Relaxed crystal structures

CaY5Ag6 (Cmmm), relaxed in r2SCAN:
{"group": "Cmmm", "cell": {"a": 5.124, "b": 15.371, "c": 7.292}, "sites": [["Ca", "2a", 0, 0, 0], ["Y", "2d", 0, 0, 0.5], ["Y", "4i", 0, 0.3342, 0], ["Y", "4j", 0, 0.3337, 0.5], ["Ag", "4l", 0, 0.5, 0.2597], ["Ag", "8n", 0, 0.1701, 0.253]]}

YAg8 (I4/mmm), relaxed in r2SCAN:
{"group": "I4/mmm", "cell": {"a": 8.825, "c": 4.3}, "sites": [["Y", "2a", 0, 0, 0], ["Ag", "8h", 0.3276, 0.3276, 0], ["Ag", "8i", 0.3388, 0, 0]]}

Ag8GaAl2 (P21/m), relaxed in r2SCAN:
{"group": "P2_1/m", "cell": {"a": 4.972, "b": 4.635, "c": 16.166, "beta": 99.21}, "sites": [["Ga", "2e", 0.6835, 0.25, 0.7308], ["Ag", "2e", 0.7773, 0.25, 0.9123], ["Ag", "2e", 0.8633, 0.25, 0.0867], ["Ag", "2e", 0.9696, 0.25, 0.2764], ["Al", "2e", 0.0651, 0.25, 0.4538], ["Ag", "2e", 0.1567, 0.25, 0.6302], ["Ag", "2e", 0.2265, 0.25, 0.817], ["Al", "2e", 0.3278, 0.25, 0], ["Ag", "2e", 0.4125, 0.25, 0.1821], ["Ag", "2e", 0.5066, 0.25, 0.3631], ["Ag", "2e", 0.6255, 0.25, 0.5414]]}

Mg2Ag5Ga3 (P4/mmm), relaxed in r2SCAN:
{"group": "P4/mmm", "cell": {"a": 3.396, "c": 15.062}, "sites": [["Ga", "1a", 0, 0, 0], ["Mg", "2g", 0, 0, 0.2002], ["Ga", "2g", 0, 0, 0.4016], ["Ag", "2h", 0.5, 0.5, 0.0997], ["Ag", "2h", 0.5, 0.5, 0.3031], ["Ag", "1d", 0.5, 0.5, 0.5]]}

Mg7Ag12Ga (R3m), relaxed in r2SCAN:
{"group": "R3m", "cell": {"a": 4.628, "c": 56.8}, "sites": [["Mg", "3a", 0, 0, 0], ["Mg", "3a", 0, 0, 0.1007], ["Mg", "3a", 0, 0, 0.2009], ["Mg", "3a", 0, 0, 0.3994], ["Mg", "3a", 0, 0, 0.5004], ["Mg", "3a", 0, 0, 0.6015], ["Mg", "3a", 0, 0, 0.8008], ["Ag", "3a", 0, 0, 0.0506], ["Ag", "3a", 0, 0, 0.1509], ["Ag", "3a", 0, 0, 0.2499], ["Ag", "3a", 0, 0, 0.3], ["Ag", "3a", 0, 0, 0.3499], ["Ag", "3a", 0, 0, 0.4501], ["Ag", "3a", 0, 0, 0.5515], ["Ag", "3a", 0, 0, 0.6508], ["Ag", "3a", 0, 0, 0.7005], ["Ag", "3a", 0, 0, 0.7507], ["Ag", "3a", 0, 0, 0.8516], ["Ag", "3a", 0, 0, 0.9494], ["Ga", "3a", 0, 0, 0.9007]]}

Ag5Ga2 (C2/c), relaxed in r2SCAN:
{"group": "C2/c", "cell": {"a": 12.778, "b": 5.03, "c": 7.4, "beta": 94.57}, "sites": [["Ag", "4e", 0, 0.184, 0.25], ["Ag", "8f", 0.1372, 0.17, 0.9605], ["Ag", "8f", 0.2158, 0.3366, 0.3201], ["Ga", "8f", 0.0762, 0.3299, 0.6049]]}
